Relaxed surfaces of SrCaSi (Pnma)

Miller indices refer to the conventional cell with roughly a = 8.0 Å, b = 4.9 Å, c = 9.0 Å. A slab's termination, or an adsorbate's site, needn't be the most stable one. Unless it was free, the lattice is the bulk crystal's, which may come from another functional.

A (001) slab (8 Ca, 8 Si and 8 Sr atoms), relaxed in r2SCAN+rVV10:
24
Lattice="4.9204 0 0 0 8.0601 0 0 0 32.2464" pbc="T T F"
Sr 3.69 0.294 7.782
Si 1.23 2.043 8.61
Ca 1.23 5.002 8.574
Ca 3.69 2.882 10.054
Si 3.69 5.943 10.154
Sr 1.23 0.08 10.98
Sr 1.23 4.127 12.242
Si 3.69 1.868 12.962
Ca 3.69 6.851 13.162
Ca 1.23 1.182 14.554
Si 1.23 6.172 14.774
Sr 3.69 3.856 15.506
Sr 3.69 7.886 16.741
Si 1.23 2.142 17.473
Ca 1.23 5.212 17.692
Ca 3.69 2.821 19.085
Si 3.69 5.898 19.284
Sr 1.23 0.097 20.004
Sr 1.23 4.11 21.266
Si 3.69 1.913 22.092
Ca 3.69 6.912 22.192
Si 1.23 6.073 23.636
Ca 1.23 0.972 23.673
Sr 3.69 4.324 24.465

A (100) slab (8 Ca, 8 Si and 8 Sr atoms), relaxed in r2SCAN+rVV10:
24
Lattice="4.9204 0 0 0 9.0584 0 0 0 31.1761" pbc="T T F"
Sr 1.23 6.19 7.98
Ca 1.23 0.869 8.578
Si 3.69 7.99 9.21
Si 1.23 3.543 9.831
Ca 3.69 5.039 10.38
Sr 3.69 1.55 11.303
Sr 1.23 7.358 11.74
Ca 1.23 3.796 12.806
Si 3.69 5.485 13.459
Si 1.23 0.882 13.693
Ca 3.69 8.377 14.407
Sr 3.69 2.886 15.425
Sr 1.23 6.173 15.752
Ca 1.23 0.682 16.769
Si 3.69 8.176 17.483
Si 1.23 3.573 17.717
Ca 3.69 5.263 18.37
Sr 3.69 1.7 19.436
Sr 1.23 7.508 19.873
Ca 1.23 4.019 20.797
Si 3.69 5.515 21.345
Si 1.23 1.068 21.967
Ca 3.69 8.19 22.598
Sr 3.69 2.869 23.196

A (101) slab (8 Ca, 8 Si and 8 Sr atoms), relaxed in r2SCAN+rVV10:
24
Lattice="4.9204 0 0 0 12.1252 0 0 0 25.5337" pbc="T T F"
Sr 3.69 11.158 7.49
Sr 1.23 5.969 8.103
Si 1.23 9.014 8.1
Ca 3.69 2.824 8.279
Si 1.23 1.339 8.834
Ca 3.69 8.247 9.455
Si 3.69 5.283 10.291
Ca 1.23 10.823 10.321
Ca 1.23 3.611 10.87
Sr 3.69 1.077 11.49
Sr 1.23 7.488 11.929
Si 3.69 9.981 12.029
Si 1.23 2.144 13.505
Sr 3.69 4.637 13.605
Sr 1.23 11.048 14.044
Ca 3.69 8.514 14.664
Ca 3.69 1.302 15.212
Si 1.23 6.842 15.243
Ca 1.23 3.879 16.078
Si 3.69 10.786 16.7
Ca 1.23 9.301 17.255
Si 3.69 3.112 17.433
Sr 3.69 6.156 17.431
Sr 1.23 0.967 18.044

A (102) slab (12 Ca, 12 Si and 12 Sr atoms), relaxed in r2SCAN+rVV10:
36
Lattice="4.9204 0 0 0 18.4909 0 0 0 27.2569" pbc="T T F"
Ca 1.23 16.373 7.789
Sr 3.69 0.966 8.332
Ca 3.69 8.83 8.531
Sr 3.69 5.044 8.991
Si 3.69 16.373 9.36
Si 1.23 7.193 9.548
Si 1.23 2.39 9.801
Si 3.69 11.344 10.074
Sr 1.23 13.463 10.121
Ca 1.23 9.956 10.86
Sr 1.23 17.868 11.232
Ca 3.69 2.221 11.65
Ca 1.23 4.959 11.598
Sr 3.69 7.752 12.128
Ca 3.69 15.486 12.41
Sr 3.69 11.792 13.064
Si 3.69 4.718 13.315
Si 1.23 14.189 13.592
Si 3.69 18.355 13.665
Si 1.23 9.335 13.942
Sr 1.23 2.262 14.193
Ca 1.23 17.059 14.846
Sr 1.23 6.302 15.129
Ca 1.23 11.832 15.607
Ca 3.69 9.095 15.659
Sr 3.69 14.677 16.025
Ca 3.69 4.097 16.397
Sr 3.69 0.591 17.136
Si 1.23 2.709 17.183
Si 3.69 11.663 17.456
Si 3.69 6.86 17.709
Si 1.23 16.171 17.896
Sr 1.23 9.009 18.266
Ca 1.23 5.223 18.726
Sr 1.23 13.088 18.925
Ca 3.69 16.172 19.468
